Relaxed structures: In0.75Al0.1875Ga0.0625As0.75Sb0.25/GaAs0.1875Sb0.8125 on GaSb(001)

Each layer is strained to the substrate's lattice, and an alloy is one quasirandom cell.

A superlattice of the two layers (Al5As22Ga26In17Sb26), relaxed in r2SCAN:
96
Lattice="8.6394 0 0 0 8.6394 0 0 0 36.037" pbc="T T T"
In 0.072 4.255 0.562
In 0.008 0.023 0.718
Al 4.27 4.338 0.659
Al 4.316 8.622 0.865
As 6.424 0 2.181
Sb 6.432 4.331 2.16
As 2.219 8.537 2.225
Sb 2.228 4.426 2.317
In 2.126 2.03 3.756
In 6.525 2.076 3.781
Ga 2.181 6.629 3.822
In 6.468 6.578 3.828
As 0.115 6.539 5.224
As 0.021 2.114 5.309
As 4.216 6.648 5.305
Sb 4.311 2.047 5.436
In 0.113 4.346 6.734
In 4.211 4.466 6.799
Al 4.299 8.526 6.927
In 0.017 8.619 6.867
As 2.262 8.614 8.312
As 6.374 8.598 8.284
As 2.157 4.332 8.409
Sb 6.487 4.339 8.374
In 6.407 2.024 9.942
In 2.218 2.113 9.873
In 2.207 6.513 9.895
In 6.423 6.597 9.973
As 0.019 2.079 11.347
As 0.015 6.552 11.325
As 4.296 6.52 11.548
As 4.282 2.1 11.566
In 0.007 4.34 12.715
Al 4.31 4.324 12.775
In 0.047 8.603 12.944
Al 4.287 8.613 12.965
As 6.393 8.609 14.296
Sb 6.412 4.333 14.351
Sb 2.225 4.434 14.385
As 2.259 8.523 14.429
In 6.544 2.031 15.902
In 2.104 2.081 15.868
Ga 2.195 6.567 15.975
In 6.444 6.597 15.994
As 0.111 6.539 17.374
As 0.022 2.114 17.462
Sb 4.306 2.133 17.533
As 4.209 6.536 17.489
Ga 0.021 4.348 18.678
Ga 4.307 4.429 18.843
Ga 0.11 8.621 18.809
Ga 4.195 8.559 18.965
Sb 2.111 4.328 20.285
Sb 6.532 4.352 20.289
As 2.104 8.638 20.322
Sb 6.519 8.615 20.281
Ga 2.064 2.075 21.744
Ga 2.113 6.572 21.703
Ga 6.594 2.136 21.808
Ga 6.518 6.505 21.818
As 0.033 2.123 23.23
Sb 4.304 2.132 23.212
Sb 4.282 6.511 23.23
Sb 0.033 6.5 23.302
Ga 0.02 4.2 24.642
Ga 0.087 0.102 24.735
Ga 4.308 4.314 24.697
Ga 4.217 0.01 24.791
As 2.14 0.026 26.186
Sb 6.486 0.023 26.192
Sb 2.148 4.298 26.19
Sb 6.496 4.299 26.198
Ga 2.154 2.064 27.624
Ga 2.138 6.579 27.599
Ga 6.479 2.141 27.739
Ga 6.501 6.502 27.708
Sb 0.036 2.132 29.207
Sb 4.278 2.13 29.179
Sb 0.036 6.512 29.211
Sb 4.285 6.513 29.183
Ga 0.03 4.318 30.692
Ga 4.289 4.3 30.664
Ga 0.098 0.006 30.781
Ga 4.222 0.026 30.758
As 2.169 0.028 32.185
Sb 6.47 0.028 32.191
Sb 2.172 4.307 32.228
Sb 6.468 4.286 32.186
Ga 6.425 6.489 33.643
Ga 2.208 6.609 33.58
Ga 2.108 2.046 33.686
Ga 6.544 2.138 33.786
Sb 0.014 6.512 35.007
As 0.039 2.095 35.092
Sb 4.301 6.541 35.216
Sb 4.286 2.101 35.264
